Relaxed structures: Fm-3m Al(111) on R-3m Ti5Al2C3(0001)

19 cells of Al(111) on 16 of Ti5Al2C3(0001), with [5-3-2] along [1-210]; the film is strained by −0.1% and −0.1% in the plane and +0.2% along its normal. The learned potential PET-MAD placed the film on the substrate, for up to three pairs of terminations. DFT then relaxed up to 6 Å on each side of the interface, with the rest of the substrate held and the rest of the film rigid, and the same atoms of each slab alone.

The strained slab of Fm-3m Al(111) alone (Al114), relaxed in r2SCAN+rVV10:
114
Lattice="12.2438 0 0 -6.1219 10.6034 0 0 0 25.6" pbc="T T F"
Al 9.963 0.054 6.998
Al 2.552 0.612 6.998
Al 7.385 1.17 6.998
Al -0.026 1.728 6.998
Al 4.807 2.287 6.998
Al 9.64 2.845 6.998
Al 2.23 3.403 6.998
Al 7.063 3.961 6.998
Al -0.348 4.519 6.998
Al 4.485 5.077 6.998
Al -2.926 5.635 6.998
Al 1.907 6.193 6.998
Al 6.741 6.751 6.998
Al -0.67 7.309 6.998
Al 4.163 7.867 6.998
Al -3.248 8.425 6.998
Al 1.585 8.983 6.998
Al 6.418 9.541 6.998
Al -0.992 10.1 6.998
Al 11.584 0.244 9.349
Al 4.174 0.802 9.349
Al 9.007 1.36 9.349
Al 1.596 1.918 9.349
Al 6.429 2.476 9.349
Al -0.982 3.034 9.349
Al 3.851 3.592 9.349
Al 8.684 4.151 9.349
Al 1.274 4.709 9.349
Al 6.107 5.267 9.349
Al -1.304 5.825 9.349
Al 3.529 6.383 9.349
Al -3.881 6.941 9.349
Al 0.952 7.499 9.349
Al 5.785 8.057 9.349
Al -1.626 8.615 9.349
Al 3.207 9.173 9.349
Al -4.204 9.731 9.349
Al 0.629 10.289 9.349
Al 0.957 0.435 11.649
Al 5.791 0.993 11.649
Al 10.624 1.551 11.649
Al 3.213 2.109 11.649
Al 8.046 2.667 11.649
Al 0.635 3.225 11.649
Al 5.468 3.783 11.649
Al -1.942 4.341 11.649
Al 2.891 4.899 11.649
Al 7.724 5.458 11.649
Al 0.313 6.016 11.649
Al 5.146 6.574 11.649
Al -2.265 7.132 11.649
Al 2.568 7.69 11.649
Al 7.402 8.248 11.649
Al -0.009 8.806 11.649
Al 4.824 9.364 11.649
Al -2.587 9.922 11.649
Al 2.246 10.48 11.649
Al 9.979 0.063 13.951
Al 2.568 0.621 13.951
Al 7.402 1.179 13.951
Al -0.009 1.737 13.951
Al 4.824 2.295 13.951
Al 9.657 2.853 13.951
Al 2.246 3.411 13.951
Al 7.079 3.969 13.951
Al -0.331 4.527 13.951
Al 4.502 5.085 13.951
Al -2.909 5.644 13.951
Al 1.924 6.202 13.951
Al 6.757 6.76 13.951
Al -0.654 7.318 13.951
Al 4.179 7.876 13.951
Al -3.231 8.434 13.951
Al 1.602 8.992 13.951
Al 6.435 9.55 13.951
Al -0.976 10.108 13.951
Al 11.596 0.245 16.249
Al 4.185 0.803 16.249
Al 9.018 1.361 16.249
Al 1.608 1.919 16.249
Al 6.441 2.477 16.249
Al -0.97 3.035 16.249
Al 3.863 3.594 16.249
Al 8.696 4.152 16.249
Al 1.285 4.71 16.249
Al 6.118 5.268 16.249
Al -1.292 5.826 16.249
Al 3.541 6.384 16.249
Al -3.87 6.942 16.249
Al 0.963 7.5 16.249
Al 5.796 8.058 16.249
Al -1.614 8.616 16.249
Al 3.219 9.174 16.249
Al -4.192 9.732 16.249
Al 0.641 10.29 16.249
Al 0.966 0.427 18.57
Al 5.799 0.985 18.57
Al 10.632 1.543 18.57
Al 3.221 2.101 18.57
Al 8.054 2.659 18.57
Al 0.644 3.218 18.57
Al 5.477 3.776 18.57
Al -1.934 4.334 18.57
Al 2.899 4.892 18.57
Al 7.732 5.45 18.57
Al 0.321 6.008 18.57
Al 5.155 6.566 18.57
Al -2.256 7.124 18.57
Al 2.577 7.682 18.57
Al 7.41 8.24 18.57
Al -0.001 8.798 18.57
Al 4.832 9.356 18.57
Al -2.578 9.915 18.57
Al 2.255 10.473 18.57
